Relaxed structures from a DFT study of the aqueous cleavage of the Ge-Si bond of Ge(SiH3)3-SiH3 (a cluster model of SiGe) by HF; 3 further explicit waters

They can include metastable forms and fragments. Learned potentials proposed many of the starting structures.

The reactants' complex (1 F, 1 Ge, 19 H, 3 O and 4 Si atoms, singlet), relaxed in B3LYP-D4 in a continuum of water:
28
pbc="F F F"
Si 0.263 -2.688 1.321
Ge 1.152 -0.47 1.241
Si 2.506 -0.245 -0.716
Si 2.55 -0.149 3.156
Si -0.65 1.097 1.366
F -2.226 2.846 -2.021
O -3.737 0.49 -1.967
O -1.339 -0.852 -2.228
O -0.19 1.551 -2.072
H -0.63 -2.917 0.152
H -0.529 -2.894 2.562
H 1.355 -3.696 1.281
H 1.821 -0.781 -1.918
H 3.76 -1.019 -0.513
H 2.869 1.176 -0.951
H 3.133 1.219 3.156
H 1.765 -0.324 4.406
H 3.665 -1.134 3.156
H -1.754 0.73 0.447
H -0.182 2.47 1.049
H -1.18 1.093 2.756
H -1.34 2.334 -2.059
H -4.161 0.381 -1.103
H -3.339 1.384 -1.94
H -2.251 -0.496 -2.089
H -1.169 -1.426 -1.466
H -0.511 0.607 -2.144
H 0.349 1.712 -2.862

The products' complex (1 F, 1 Ge, 19 H, 3 O and 4 Si atoms, singlet), relaxed in B3LYP-D4 in a continuum of water:
28
pbc="F F F"
Si 2.671 -0.487 1.169
Ge 0.797 0.112 -0.205
Si -0.768 -1.634 -0.713
Si 1.225 1.738 -1.918
Si -1.112 -0.713 3.404
F -0.173 1.16 1.024
O -2.675 1.838 0.28
O -2.356 1.233 -2.413
O 2.268 -1.364 -1.923
H 2.792 -1.965 1.242
H 3.92 0.073 0.593
H 2.478 0.057 2.537
H -0.251 -2.919 -0.178
H -0.929 -1.753 -2.182
H -2.084 -1.344 -0.091
H 2.658 2.129 -1.882
H 0.39 2.941 -1.68
H 0.916 1.169 -3.253
H -0.336 0.411 3.978
H -2.318 -0.207 2.709
H -1.534 -1.62 4.503
H -0.267 -1.484 2.46
H -1.788 1.599 0.627
H -3.28 1.208 0.7
H -2.487 1.462 -1.463
H -2.135 2.074 -2.837
H 1.915 -1.437 -2.824
H 2.464 -2.278 -1.665
